Relaxed structures from a DFT study of these cases:
- Ge on In's site with added H near the interface of amorphous HfO2 on amorphous In2O3
- Ge on In's site near the interface of amorphous HfO2 on amorphous In2O3

They can include metastable forms and reference structures, such as a clean host or a free molecule. Learned potentials proposed many of the starting structures, and made any amorphous part.

A periodic cell (GeHf40In51O158, charge +2, net moment 1 μB), relaxed in r2SCAN:
250
Lattice="11 0 0 0 11 0 0 0 26.2338" pbc="T T T"
O 10.904 9.521 0.03
Hf 5.379 5.535 0.177
Hf 7.729 8.236 0.249
O 5.849 9.525 0.248
O 9.519 7.229 0.311
O 10.948 4.594 0.403
In 9.821 0.251 0.616
O 1.101 0.866 0.55
O 3.778 6.579 0.615
O 7.727 0.91 0.73
In 1.7 5.767 0.764
O 2.713 3.739 0.981
O 2.81 9.712 1.149
In 5.741 0.401 1.383
In 0.764 2.918 1.354
In 4.38 8.386 1.507
O 3.791 1.327 1.584
O 8.666 9.452 1.706
O 9.921 2.006 1.854
O 6.557 7.503 1.868
In 7.95 2.877 1.982
O 5.548 4.74 1.991
In 10.645 8.437 1.961
O 1.398 7.358 2.212
In 2.149 0.199 2.466
O 6.103 2.109 2.622
In 4.205 3.148 2.652
O 0.986 4.836 2.864
O 8.244 4.702 3.06
O 0.195 10.276 3.119
O 5.617 10.209 3.221
O 1.367 2.01 3.266
In 6.516 5.959 3.391
In 7.422 9.063 3.355
O 4.219 7.57 3.479
In 10.127 5.429 3.601
O 9.793 7.531 3.734
In 2.361 6.524 3.843
In 10.309 1.435 3.874
O 8.27 1.947 4.043
O 3.487 4.548 4.147
In 6.349 0.942 4.521
O 2.674 10.596 4.514
O 4.339 2.002 4.614
In 1.563 3.655 4.616
O 7.003 7.531 4.703
O 10.415 3.478 4.759
In 4.227 9.091 4.941
O 7.849 10.357 4.956
In 0.793 9.662 5.083
O 6.387 4.932 5.302
In 8.271 3.6 5.383
O 2.235 8.112 5.381
O 1.255 5.64 5.539
O 10.703 0.537 5.703
O 9.158 5.546 5.659
In 8.888 7.586 5.739
In 4.758 3.701 5.78
In 3.196 0.916 6.122
O 6.714 2.372 6.171
O 5.072 10.707 6.209
O 1.843 2.626 6.424
O 10.322 8.949 6.486
In 8.968 10.645 6.645
O 4.614 7.951 6.795
In 10.731 4.963 6.93
In 6.06 6.357 6.858
In 2.616 6.755 7.034
O 4.196 5.237 7.178
O 7.444 7.937 7.344
In 0.32 1.66 7.511
O 4.22 2.37 7.463
O 9.643 3.158 7.459
O 1.873 10.938 7.592
In 6.022 1.381 7.835
In 5.705 9.386 7.969
O 1.527 5.051 8.116
O 7.412 10.793 8.096
O 10.035 6.472 8.238
O 10.135 0.166 8.383
In 2.935 3.64 8.493
O 7.223 5.298 8.538
In 0.389 9.335 8.544
O 1.674 7.724 8.605
O 4.706 0.047 9.06
In 8.28 7.205 9.13
O 1.476 2.218 9.347
In 8.709 3.57 9.346
O 6.615 2.485 9.539
In 2.65 0.409 9.585
O 5.925 8.091 9.629
In 0.623 6.11 9.66
O 9.607 8.898 9.688
In 6.004 4.547 10.044
In 8.735 10.89 9.997
O 4.025 4.244 10.138
O 10.394 4.458 10.127
O 1.371 10.018 10.406
O 9.347 1.883 10.637
In 5.49 1.103 10.841
O 6.805 10.451 10.875
In 0.355 2.881 11.112
O 8.07 7.251 11.18
O 3.589 7.436 11.234
Ge 5.358 7.755 11.238
O 3.527 1.258 11.34
O 7.708 4.25 11.309
O 0.553 7.142 11.45
O 1.669 4.667 11.568
O 5.701 6.03 11.602
In 9.776 8.279 11.8
In 1.989 8.671 11.837
In 3.617 5.317 11.973
O 9.063 10.266 12.066
In 8.33 2.603 12.445
O 6.771 1.127 12.461
In 7.725 5.885 12.688
O 0.913 1.578 12.786
O 5.768 8.566 12.771
O 10.208 3.701 12.92
In 0.239 5.51 12.939
In 2.966 2.274 13.11
O 4.509 3.658 13.062
In 7.199 10.139 13.191
O 0.294 9.032 13.29
O 9.547 6.809 13.418
O 3.176 9.137 13.477
In 10.394 10.886 13.514
O 9.28 1.555 14.044
O 3.882 6.099 14.038
O 7.196 3.289 14.17
O 1.636 3.887 14.213
O 6.688 5.852 14.453
O 3.676 0.986 14.585
Hf 0.118 2.642 14.615
O 8.861 9.347 14.618
Hf 4.438 8.053 14.656
Hf 5.452 4.176 14.791
O 0.78 6.358 14.798
In 2.248 10.428 14.802
O 6.921 0.258 15.084
O 0.527 0.542 15.205
Hf 10.464 7.951 15.16
O 6.254 8.369 15.372
Hf 2.466 5.452 15.512
Hf 7.973 2.116 15.668
O 9.655 3.574 15.69
O 1.22 8.832 15.732
O 3.624 3.796 15.888
O 3.876 9.704 16.07
Hf 4.943 0.597 16.193
O 9.145 6.447 16.191
O 5.92 2.537 16.26
Hf 7.118 6.793 16.336
O 3.411 7.162 16.27
Hf 8.094 9.979 16.475
O 9.189 0.716 16.612
O 0.918 2.489 16.606
O 5.724 5.298 16.642
O 9.924 9.011 16.933
Hf 9.36 4.718 17.309
Hf 0.143 0.814 17.432
O 1.855 5.049 17.385
Hf 2.359 8.529 17.372
O 8.038 3.177 17.522
O 6.314 10.772 17.46
O 3.624 1.101 17.592
O 7.414 8.349 17.595
Hf 2.61 3.094 17.65
Hf 6.264 3.979 18.018
O 1.41 10.325 17.972
O 0.804 7.435 18.116
O 7.634 5.614 18.233
O 4.439 3.378 18.546
O 10.649 4.468 18.754
O 8.562 10.202 18.817
O 1.512 1.655 18.95
O 10.077 1.564 19.024
Hf 10.181 8.607 18.957
Hf 6.585 9.65 19.098
O 3.221 9.009 19.209
Hf 2.942 0.12 19.405
Hf 1.282 5.803 19.358
O 5.83 7.856 19.523
O 2.158 3.864 19.623
O 3.217 6.229 19.632
O 9.044 7.265 19.84
O 4.988 10.741 19.871
Hf 0.246 2.933 20.127
O 6.137 4.485 20.079
Hf 7.145 6.413 20.238
Hf 8.957 0.554 20.409
O 10.569 9.978 20.358
Hf 4.113 3.654 20.514
O 7.228 1.786 20.568
O 0.478 7.5 20.602
Hf 4.05 7.638 20.608
O 3.672 1.685 20.787
O 7.205 10.228 21.033
O 0.326 4.943 21.153
O 1.998 10.7 21.229
O 9.599 2.479 21.32
O 8.464 5.139 21.272
Hf 5.648 0.763 21.515
O 5.494 6.609 21.63
Hf 7.489 3.473 21.808
Hf 9.898 6.558 21.847
Hf 0.889 9.106 21.827
O 1.106 2.466 21.972
O 3.216 4.704 21.958
O 7.832 7.578 21.986
O 5.401 2.851 22.12
O 2.773 7.995 22.13
O 9.296 0.135 22.369
O 10.021 8.536 22.675
O 4.286 10.905 22.714
Hf 2.509 1.063 22.81
Hf 8.045 9.56 22.885
Hf 1.326 4.454 23.002
O 6.523 4.747 23.232
O 0.56 6.437 23.238
Hf 10.252 1.764 23.262
O 6.794 0.294 23.495
O 8.237 2.747 23.48
Hf 6.624 6.752 23.465
Hf 4.468 4.387 23.569
O 6.192 8.788 23.66
O 0.829 0.543 23.754
O 3.015 2.815 23.799
O 9.079 6.303 23.911
O 1.176 8.99 23.898
O 10.767 3.642 23.982
Hf 2.658 7.29 24.119
O 4.685 6.365 24.193
O 2.539 5.229 24.433
Hf 5.056 10.294 24.53
Hf 10.466 7.877 24.735
O 3.152 0.427 24.845
O 8.597 9.054 24.82
O 9.381 1.107 25.001
O 3.554 8.912 24.955
Hf 7.446 1.76 25.074
In 9.398 4.712 25.274
O 4.958 3.847 25.476
O 5.495 1.132 25.555
O 6.887 6.595 25.581
O 1.259 7.308 25.648
Hf 1.815 10.106 25.594
In 3.529 2.245 25.862
O 7.873 3.558 26.136

A periodic cell (GeHf40In51O158, charge +2, net moment 1 μB), relaxed in r2SCAN:
250
Lattice="11 0 0 0 11 0 0 0 26.2338" pbc="T T T"
O 10.9 9.519 0.032
Hf 5.383 5.516 0.171
O 9.521 7.224 0.311
Hf 7.734 8.229 0.26
O 5.844 9.517 0.26
O 10.957 4.584 0.39
O 1.106 0.862 0.55
In 9.823 0.249 0.617
O 3.784 6.556 0.624
O 7.734 0.902 0.733
In 1.706 5.755 0.745
O 2.725 3.726 0.978
O 2.806 9.706 1.148
In 0.772 2.913 1.348
In 5.756 0.388 1.399
In 4.377 8.374 1.489
O 3.808 1.317 1.597
O 8.666 9.446 1.724
O 9.927 2 1.861
O 6.574 7.501 1.885
In 7.96 2.874 1.979
O 5.576 4.722 1.982
In 10.651 8.438 1.96
O 1.393 7.341 2.2
In 2.159 0.197 2.464
O 6.126 2.095 2.634
In 4.235 3.139 2.651
O 8.3 4.73 2.946
O 0.997 4.818 2.851
O 0.21 10.277 3.117
O 1.376 2.006 3.26
O 5.648 10.218 3.259
In 6.587 5.92 3.37
In 7.428 9.043 3.38
O 4.213 7.6 3.467
In 10.144 5.421 3.582
O 9.81 7.534 3.736
In 2.38 6.536 3.827
In 10.324 1.446 3.88
O 8.288 1.978 4.069
O 3.52 4.541 4.129
O 2.695 10.622 4.526
In 6.382 0.944 4.554
O 4.389 1.997 4.639
In 1.601 3.654 4.594
O 7.021 7.482 4.711
O 10.455 3.476 4.798
In 4.237 9.108 4.937
O 7.861 10.344 5.001
In 0.812 9.682 5.076
O 6.444 4.869 5.287
O 2.247 8.129 5.374
In 8.318 3.563 5.487
O 1.3 5.647 5.512
O 9.177 5.539 5.617
O 10.707 0.55 5.707
In 8.942 7.581 5.739
In 4.777 3.7 5.788
In 3.245 0.922 6.147
O 6.779 2.304 6.245
O 5.104 10.692 6.245
O 1.889 2.641 6.409
O 10.35 8.974 6.484
In 8.97 10.648 6.684
In 6.099 6.372 6.788
O 4.637 7.953 6.782
In 10.772 4.97 6.877
In 2.657 6.761 7.014
O 4.232 5.258 7.127
O 7.471 7.983 7.286
In 0.341 1.709 7.476
O 4.246 2.383 7.492
O 9.644 3.204 7.48
O 1.917 10.958 7.603
In 6.064 1.444 7.958
In 5.728 9.391 7.959
O 1.541 5.078 8.1
O 10.014 6.48 8.157
O 7.459 10.811 8.283
O 10.186 0.21 8.352
In 2.942 3.656 8.511
O 7.25 5.296 8.512
In 0.445 9.383 8.494
O 1.7 7.757 8.566
O 4.745 0.071 9.089
In 8.263 7.254 9.08
O 1.449 2.249 9.31
In 8.742 3.692 9.385
In 2.644 0.447 9.608
In 0.583 6.2 9.577
O 6.077 8.122 9.61
O 9.668 8.927 9.635
O 6.564 2.504 9.669
In 8.879 10.95 9.997
O 4.017 4.428 10.068
In 6.014 4.609 10.061
O 10.46 4.527 10.176
O 1.348 10.053 10.396
O 9.382 1.932 10.617
In 5.364 1.014 10.974
In 0.37 2.885 11.12
O 8.295 7.127 11.095
O 3.564 7.394 11.201
Ge 5.274 7.981 11.192
O 4.694 9.834 11.187
O 3.431 1.522 11.261
O 7.713 4.279 11.33
O 0.658 7.086 11.447
O 5.734 6.175 11.548
In 9.878 8.251 11.749
O 1.775 4.463 11.78
In 2.065 8.711 11.79
In 3.671 5.372 11.958
O 8.967 10.166 11.982
O 6.976 0.827 12.12
In 8.253 2.573 12.416
In 7.667 5.988 12.662
O 0.861 1.548 12.791
O 5.916 8.47 12.846
O 10.184 3.676 12.928
In 0.226 5.478 12.923
O 4.537 3.687 13.044
In 2.883 2.42 13.113
O 0.33 9.086 13.22
In 7.216 10.085 13.319
O 9.566 6.855 13.429
In 10.357 10.888 13.448
O 3.207 9.086 13.494
O 9.212 1.514 14.009
O 7.119 3.198 14.132
O 3.93 6.082 14.08
O 1.585 3.852 14.329
O 3.645 1.018 14.534
O 6.746 5.819 14.482
Hf 0.061 2.609 14.618
O 8.882 9.382 14.619
Hf 4.458 8.04 14.693
In 2.229 10.438 14.742
Hf 5.442 4.185 14.785
O 0.8 6.37 14.765
O 6.877 0.263 15.086
Hf 10.465 7.938 15.15
O 0.485 0.521 15.197
O 6.284 8.374 15.419
Hf 2.462 5.453 15.52
Hf 7.934 2.111 15.667
O 9.592 3.552 15.673
O 1.21 8.841 15.704
O 3.622 3.795 15.891
O 3.859 9.72 16.051
Hf 4.901 0.601 16.174
O 9.171 6.441 16.211
O 5.901 2.538 16.276
O 3.403 7.171 16.288
Hf 7.139 6.777 16.361
Hf 8.08 9.973 16.498
O 9.155 0.717 16.608
O 0.862 2.476 16.63
O 5.715 5.311 16.653
O 9.917 9.021 16.931
Hf 9.35 4.691 17.312
Hf 0.111 0.792 17.426
O 1.837 5.044 17.383
Hf 2.334 8.543 17.359
O 6.277 10.751 17.448
O 8.014 3.165 17.532
O 3.594 1.1 17.58
Hf 2.582 3.082 17.644
O 7.44 8.333 17.629
Hf 6.239 3.974 18.015
O 1.394 10.32 17.976
O 0.79 7.434 18.109
O 7.637 5.601 18.235
O 4.413 3.37 18.543
O 10.635 4.459 18.759
O 8.538 10.213 18.81
O 1.496 1.643 18.957
O 10.059 1.556 19.023
Hf 10.159 8.595 18.95
Hf 6.563 9.649 19.099
O 3.207 9.002 19.202
Hf 2.921 0.115 19.405
Hf 1.268 5.798 19.354
O 5.815 7.85 19.519
O 2.138 3.856 19.619
O 3.205 6.209 19.638
O 9.036 7.252 19.851
O 4.969 10.741 19.871
Hf 0.233 2.922 20.124
O 6.117 4.484 20.075
Hf 7.133 6.408 20.239
O 10.549 9.965 20.35
Hf 8.94 0.552 20.409
Hf 4.093 3.652 20.509
O 7.212 1.781 20.57
O 0.47 7.491 20.596
Hf 4.035 7.63 20.6
O 3.657 1.681 20.79
O 7.189 10.223 21.034
O 0.313 4.938 21.154
O 1.982 10.695 21.229
O 9.586 2.471 21.319
O 8.448 5.133 21.273
Hf 5.631 0.76 21.514
O 5.482 6.609 21.631
Hf 7.474 3.467 21.808
Hf 9.887 6.549 21.845
Hf 0.875 9.098 21.819
O 1.093 2.46 21.974
O 3.2 4.699 21.96
O 7.819 7.573 21.988
O 5.386 2.85 22.119
O 2.762 7.992 22.124
O 9.288 0.126 22.368
O 10.011 8.528 22.673
O 4.276 10.898 22.717
Hf 2.498 1.058 22.811
Hf 8.034 9.554 22.886
Hf 1.314 4.449 23.002
O 6.513 4.742 23.234
O 0.553 6.434 23.238
Hf 10.243 1.758 23.259
O 6.784 0.287 23.498
O 8.223 2.732 23.475
Hf 6.613 6.748 23.467
Hf 4.457 4.379 23.566
O 6.184 8.782 23.666
O 0.822 0.542 23.762
O 3.006 2.808 23.801
O 9.073 6.298 23.912
O 1.169 8.989 23.892
O 10.751 3.639 23.977
Hf 2.651 7.286 24.109
O 4.675 6.356 24.194
O 2.527 5.224 24.438
Hf 5.051 10.29 24.532
Hf 10.46 7.872 24.73
O 3.151 0.419 24.848
O 8.591 9.05 24.822
O 9.378 1.104 25.002
O 3.549 8.902 24.956
Hf 7.442 1.752 25.075
In 9.393 4.71 25.278
O 4.959 3.832 25.467
O 5.496 1.119 25.567
O 6.88 6.594 25.586
O 1.259 7.312 25.645
Hf 1.811 10.098 25.591
In 3.532 2.231 25.866
O 7.868 3.55 26.128

A periodic cell (GeHf40In51O158, charge +1), relaxed in r2SCAN:
250
Lattice="11 0 0 0 11 0 0 0 26.2338" pbc="T T T"
O 10.891 9.498 0.027
O 9.532 7.158 0.245
Hf 7.719 8.183 0.214
O 5.881 9.478 0.224
Hf 5.55 5.501 0.306
O 0.027 4.574 0.371
In 9.874 0.263 0.607
O 1.095 0.821 0.565
In 1.814 5.721 0.569
O 3.89 6.493 0.585
O 7.767 0.874 0.729
O 2.743 3.684 0.989
O 2.843 9.64 1.16
In 5.772 0.329 1.39
In 0.783 2.922 1.407
In 4.426 8.315 1.513
O 3.807 1.26 1.596
O 6.502 7.244 1.714
O 8.642 9.294 1.729
O 9.923 1.997 1.897
In 10.665 8.318 1.933
In 7.936 2.839 2.023
O 5.613 4.578 2.063
O 1.433 7.221 2.107
In 2.145 0.134 2.468
O 6.128 1.975 2.682
In 4.227 3.045 2.695
O 0.989 4.717 2.898
O 8.312 4.736 2.864
O 0.184 10.186 3.054
O 5.615 10.058 3.159
O 1.371 1.929 3.278
In 6.577 5.836 3.43
In 7.448 9.019 3.391
O 4.221 7.453 3.458
In 10.134 5.323 3.629
In 2.347 6.405 3.777
O 9.982 7.462 3.826
In 10.301 1.425 3.913
O 8.255 1.968 4.133
O 3.528 4.44 4.167
O 2.63 10.515 4.509
In 6.327 0.86 4.614
In 1.612 3.563 4.63
O 7.114 7.432 4.628
O 4.347 1.895 4.668
O 10.463 3.403 4.849
In 4.164 8.971 4.904
In 0.729 9.543 5.008
O 7.83 10.335 4.977
O 2.2 8.016 5.318
O 6.413 4.794 5.358
O 1.288 5.557 5.53
In 8.257 3.435 5.631
O 9.122 5.409 5.617
O 10.678 0.459 5.696
In 8.953 7.45 5.81
In 4.783 3.546 5.876
O 5.048 10.523 6.124
In 3.21 0.79 6.152
O 6.665 2.171 6.357
O 1.879 2.557 6.434
O 10.307 8.921 6.493
In 8.93 10.59 6.678
O 4.578 7.787 6.767
In 10.749 4.841 6.862
In 6.037 6.223 6.93
In 2.594 6.662 6.995
O 4.152 5.098 7.178
O 7.429 7.873 7.268
In 0.348 1.598 7.497
O 9.619 3.08 7.453
O 4.167 2.214 7.592
O 1.869 10.902 7.593
In 5.677 9.286 7.877
O 1.473 5.012 8.129
O 9.93 6.419 8.062
In 5.95 1.289 8.204
O 7.424 10.69 8.255
O 10.127 0.14 8.367
In 2.907 3.612 8.531
O 1.604 7.686 8.519
In 0.428 9.369 8.487
O 7.153 5.289 8.574
In 8.216 7.153 9.127
O 4.685 10.771 9.051
In 8.658 3.53 9.33
O 1.439 2.188 9.353
O 6.797 2.594 9.478
In 0.451 6.177 9.529
O 6.129 8.041 9.542
In 2.751 0.431 9.574
O 9.63 8.82 9.678
O 10.355 4.445 10.048
In 8.775 10.817 9.98
O 3.988 4.371 10.102
In 5.995 4.468 10.162
O 1.359 10.061 10.318
O 9.313 1.772 10.687
O 3.55 7.523 10.971
In 0.213 2.89 11.093
Ge 5.33 7.736 11.056
O 8.373 6.826 11.163
O 3.41 1.277 11.402
O 7.661 4.051 11.381
O 0.645 7.025 11.429
O 5.692 6.094 11.574
O 1.78 4.381 11.736
In 1.936 8.692 11.724
In 9.778 8.201 11.793
In 3.603 5.505 11.892
O 8.863 10.132 12.016
O 6.606 0.541 12.124
In 7.849 2.176 12.266
O 5.608 8.921 12.298
In 4.609 0.068 12.51
O 0.754 1.717 12.781
In 8.266 5.456 12.794
In 2.778 2.665 12.936
O 10.077 4.01 12.957
In 0.441 5.562 13.034
O 4.448 3.919 13.081
O 0.249 9.138 13.152
O 3.09 9.53 13.226
In 10.308 10.968 13.39
O 9.68 6.915 13.513
In 7.183 9.929 13.473
O 3.548 6.533 13.829
O 9.228 1.662 13.911
O 6.975 2.951 14.019
O 1.553 4.022 14.311
O 3.575 1.244 14.353
O 5.268 10.29 14.366
O 7.048 5.506 14.481
Hf 0.015 2.756 14.584
Hf 4.314 8.362 14.619
O 8.88 9.41 14.701
Hf 5.521 4.119 14.759
In 2.171 10.678 14.754
O 0.803 6.447 14.93
O 6.2 7.979 14.886
O 7.191 0.415 15.243
O 0.409 0.643 15.165
Hf 10.485 8.008 15.194
Hf 2.55 5.605 15.512
O 1.242 8.967 15.623
Hf 8.001 2.225 15.659
O 9.582 3.71 15.653
O 3.646 3.905 15.841
Hf 5.029 0.591 16.025
O 3.671 9.854 16.124
O 9.191 6.56 16.238
Hf 7.123 6.811 16.196
O 5.941 2.613 16.272
O 3.486 7.305 16.266
O 0.903 2.601 16.564
O 5.711 5.363 16.569
Hf 8.231 10.167 16.586
O 9.28 0.924 16.676
O 9.984 9.117 16.978
Hf 9.351 4.821 17.322
O 7.249 8.5 17.318
Hf 2.34 8.644 17.32
Hf 0.189 0.93 17.428
O 3.598 1.17 17.45
O 1.93 5.154 17.382
O 6.251 10.875 17.451
Hf 2.649 3.164 17.574
O 8.04 3.274 17.551
Hf 6.249 4.066 17.979
O 1.351 10.371 18.027
O 0.812 7.49 18.074
O 7.613 5.709 18.197
O 4.443 3.436 18.533
O 10.673 4.538 18.731
O 8.534 10.256 18.792
O 1.554 1.753 18.91
Hf 10.26 8.679 18.974
Hf 6.55 9.72 19.047
O 10.125 1.607 19.057
O 3.273 9.093 19.118
Hf 2.976 0.219 19.323
Hf 1.314 5.868 19.317
O 5.87 7.91 19.436
O 2.174 3.94 19.605
O 3.242 6.29 19.638
O 9.045 7.357 19.783
O 4.993 10.801 19.867
Hf 0.272 3.009 20.114
O 6.147 4.54 20.059
Hf 7.166 6.469 20.195
Hf 8.959 0.616 20.414
O 10.543 10.06 20.388
Hf 4.117 3.73 20.501
Hf 4.071 7.745 20.536
O 7.234 1.843 20.571
O 0.495 7.596 20.565
O 3.695 1.753 20.752
O 7.204 10.274 21.01
O 0.333 5.014 21.136
O 8.486 5.196 21.227
O 2.025 10.775 21.163
O 9.608 2.544 21.317
Hf 5.656 0.825 21.509
O 5.507 6.699 21.533
Hf 7.495 3.538 21.792
Hf 9.921 6.615 21.823
Hf 0.909 9.206 21.813
O 1.136 2.553 21.951
O 3.22 4.748 21.984
O 7.851 7.617 21.972
O 5.404 2.901 22.116
O 2.798 8.11 22.056
O 9.264 0.204 22.375
O 10.036 8.592 22.659
O 4.29 10.974 22.715
Hf 2.507 1.113 22.784
Hf 8.049 9.601 22.865
Hf 1.331 4.506 22.991
Hf 10.247 1.836 23.249
O 6.509 4.813 23.177
O 0.659 6.523 23.173
Hf 6.543 6.821 23.387
O 6.797 0.335 23.507
O 8.208 2.783 23.474
O 0.807 0.589 23.649
Hf 4.478 4.412 23.596
O 6.175 8.851 23.602
O 3.042 2.832 23.815
O 9.214 6.319 23.869
O 1.196 9.06 23.865
O 10.759 3.711 23.96
O 4.614 6.438 24.011
Hf 2.665 7.33 24.018
O 2.509 5.258 24.491
Hf 5.051 10.325 24.517
Hf 10.486 7.909 24.693
O 8.585 9.044 24.8
O 3.124 0.423 24.858
O 3.575 8.917 24.918
O 9.41 1.169 25.007
Hf 7.468 1.783 25.08
In 9.414 4.789 25.33
O 4.997 3.898 25.495
O 6.905 6.576 25.453
O 5.509 1.137 25.585
O 1.312 7.397 25.608
Hf 1.847 10.046 25.63
In 3.567 2.237 25.871
O 7.871 3.587 26.154

A periodic cell (GeHf40In51O158, charge +3), relaxed in r2SCAN:
250
Lattice="11 0 0 0 11 0 0 0 26.2338" pbc="T T T"
O 10.906 9.52 0.035
Hf 5.357 5.522 0.157
O 9.519 7.232 0.326
Hf 7.735 8.236 0.268
O 5.842 9.522 0.263
O 10.935 4.595 0.44
O 1.11 0.867 0.547
In 9.812 0.245 0.619
O 3.767 6.577 0.612
O 7.724 0.91 0.731
In 1.69 5.771 0.8
O 2.717 3.744 0.985
O 2.809 9.724 1.152
In 0.773 2.905 1.339
In 5.741 0.401 1.391
In 4.368 8.384 1.494
O 3.798 1.336 1.593
O 8.674 9.469 1.719
O 9.932 1.999 1.85
O 6.584 7.536 1.907
In 7.963 2.873 1.973
O 5.549 4.751 1.979
In 10.653 8.462 1.974
O 1.404 7.387 2.225
In 2.158 0.211 2.47
O 6.113 2.12 2.618
In 4.218 3.159 2.662
O 1.016 4.875 2.889
O 8.257 4.699 3.063
O 0.211 10.294 3.14
O 1.378 2.029 3.265
O 5.628 10.233 3.257
In 6.532 5.962 3.371
In 7.424 9.07 3.374
O 4.223 7.594 3.475
In 10.136 5.439 3.583
O 9.781 7.54 3.725
In 10.325 1.442 3.876
In 2.369 6.552 3.858
O 8.291 1.958 4.029
O 3.509 4.569 4.165
In 6.375 0.971 4.519
O 2.696 10.631 4.525
O 4.368 2.031 4.627
In 1.586 3.668 4.619
O 7.003 7.518 4.731
O 10.437 3.496 4.763
In 4.239 9.129 4.924
O 7.861 10.364 4.977
In 0.823 9.7 5.108
O 6.404 4.939 5.279
In 8.289 3.627 5.356
O 2.251 8.138 5.393
O 1.312 5.649 5.579
O 10.702 0.554 5.716
O 9.188 5.566 5.661
In 8.928 7.609 5.726
In 4.778 3.741 5.795
In 3.225 0.946 6.134
O 6.767 2.38 6.169
O 5.092 10.741 6.24
O 1.864 2.644 6.44
O 10.35 8.968 6.502
In 8.967 10.645 6.671
In 6.114 6.454 6.754
O 4.63 7.996 6.78
In 10.771 4.979 6.924
In 2.661 6.778 7.049
O 4.273 5.28 7.255
O 7.485 8.038 7.323
O 4.261 2.41 7.445
In 0.337 1.666 7.509
O 9.703 3.188 7.492
O 1.885 10.941 7.593
In 6.062 1.404 7.83
In 5.68 9.452 7.972
O 1.585 5.057 8.152
O 10.09 6.497 8.234
O 7.423 10.804 8.169
O 10.141 0.187 8.394
O 7.28 5.417 8.435
In 2.958 3.622 8.501
In 0.399 9.344 8.533
O 1.706 7.745 8.619
O 4.711 0.188 9.098
In 8.328 7.264 9.076
O 1.501 2.212 9.357
O 6.685 2.645 9.427
In 8.753 3.586 9.356
In 2.654 0.383 9.606
O 5.907 8.185 9.626
In 0.651 6.123 9.659
O 9.612 8.941 9.705
In 6.043 4.712 9.882
In 8.743 10.932 10.011
O 4.204 3.874 10.213
O 10.41 4.487 10.184
O 1.346 10.018 10.414
O 9.384 1.893 10.67
In 5.263 1.707 10.767
O 6.766 0.162 10.931
In 0.385 2.873 11.113
O 8.075 7.217 11.124
O 3.541 7.391 11.212
Ge 5.288 7.778 11.187
O 7.666 4.241 11.285
O 3.434 1.21 11.442
O 1.724 4.654 11.546
O 5.668 6.043 11.517
O 0.54 7.129 11.455
In 9.754 8.262 11.791
In 1.965 8.661 11.829
In 3.668 5.24 11.973
O 8.901 10.195 12.093
O 6.799 0.943 12.238
In 8.347 2.615 12.433
In 7.732 5.873 12.643
O 5.721 8.618 12.679
O 0.845 1.553 12.797
O 10.202 3.706 12.928
In 0.239 5.502 12.911
O 4.525 3.563 13.036
In 2.902 2.254 13.195
O 0.259 9.043 13.27
O 9.534 6.81 13.409
In 7.167 9.994 13.374
O 3.134 9.1 13.479
In 10.349 10.878 13.475
O 9.247 1.534 14.031
O 3.909 6.039 14.032
O 7.124 3.138 14.107
O 1.623 3.843 14.202
O 6.742 5.746 14.42
O 3.646 0.951 14.623
Hf 0.078 2.618 14.623
Hf 4.378 8.021 14.655
O 8.862 9.322 14.673
Hf 5.448 4.127 14.781
O 0.784 6.333 14.771
In 2.215 10.4 14.813
O 6.907 0.236 15.094
O 0.49 0.515 15.2
Hf 10.457 7.923 15.169
O 6.247 8.309 15.218
Hf 2.457 5.415 15.51
Hf 7.956 2.103 15.678
O 9.605 3.562 15.676
O 1.21 8.797 15.734
O 3.614 3.759 15.865
O 3.876 9.669 16.075
Hf 4.925 0.573 16.221
O 9.147 6.434 16.183
O 5.912 2.525 16.262
Hf 7.118 6.777 16.287
O 3.389 7.131 16.256
Hf 8.128 9.985 16.538
O 9.191 0.728 16.621
O 0.899 2.476 16.599
O 5.721 5.29 16.606
O 9.923 8.98 16.961
Hf 9.341 4.705 17.318
Hf 0.146 0.799 17.44
O 1.851 5.023 17.376
Hf 2.355 8.505 17.389
O 8.02 3.166 17.532
O 7.327 8.345 17.53
O 6.323 10.788 17.478
O 3.617 1.084 17.609
Hf 2.598 3.07 17.658
Hf 6.25 3.985 18.011
O 1.412 10.3 17.968
O 0.806 7.407 18.122
O 7.623 5.614 18.212
O 4.426 3.38 18.533
O 10.639 4.449 18.749
O 8.551 10.164 18.81
O 1.504 1.636 18.944
O 10.072 1.538 19.026
Hf 10.198 8.584 18.984
Hf 6.562 9.633 19.107
O 3.218 8.989 19.215
Hf 2.935 0.097 19.424
Hf 1.276 5.78 19.367
O 5.823 7.838 19.531
O 2.149 3.843 19.62
O 3.21 6.215 19.627
O 9.023 7.26 19.83
O 4.98 10.721 19.88
Hf 0.235 2.914 20.132
O 6.132 4.475 20.069
Hf 7.138 6.398 20.248
Hf 8.947 0.535 20.415
O 10.564 9.968 20.371
Hf 4.111 3.635 20.51
O 7.223 1.768 20.572
O 0.466 7.488 20.605
Hf 4.044 7.612 20.623
O 3.667 1.668 20.785
O 7.204 10.208 21.03
O 0.321 4.926 21.15
O 1.993 10.682 21.236
O 9.591 2.461 21.32
O 8.465 5.123 21.267
Hf 5.648 0.748 21.526
O 5.49 6.593 21.641
Hf 7.489 3.457 21.809
Hf 0.885 9.091 21.844
O 3.212 4.687 21.945
Hf 9.89 6.543 21.861
O 1.098 2.449 21.971
O 7.83 7.558 21.993
O 5.398 2.84 22.115
O 2.762 7.974 22.139
O 9.288 0.122 22.372
O 10.016 8.523 22.684
O 4.278 10.889 22.716
Hf 2.506 1.053 22.816
Hf 8.04 9.546 22.892
Hf 1.324 4.439 23.003
O 6.525 4.736 23.23
O 0.543 6.417 23.242
Hf 10.247 1.749 23.266
O 6.785 0.285 23.486
O 8.238 2.735 23.479
Hf 6.632 6.738 23.485
Hf 4.465 4.377 23.558
O 6.19 8.775 23.665
O 0.826 0.525 23.757
O 3.008 2.808 23.794
O 9.064 6.291 23.924
O 1.173 8.973 23.911
O 10.772 3.625 23.996
Hf 2.655 7.28 24.136
O 4.691 6.348 24.208
O 2.545 5.219 24.418
Hf 5.053 10.284 24.534
Hf 10.46 7.869 24.748
O 3.154 0.424 24.844
O 8.592 9.048 24.828
O 9.375 1.095 25.001
O 3.551 8.905 24.968
Hf 7.441 1.756 25.076
In 9.406 4.7 25.282
O 4.96 3.826 25.461
O 5.495 1.119 25.556
O 6.877 6.596 25.607
Hf 1.813 10.111 25.597
O 1.248 7.281 25.654
In 3.531 2.24 25.865
O 7.875 3.55 26.133
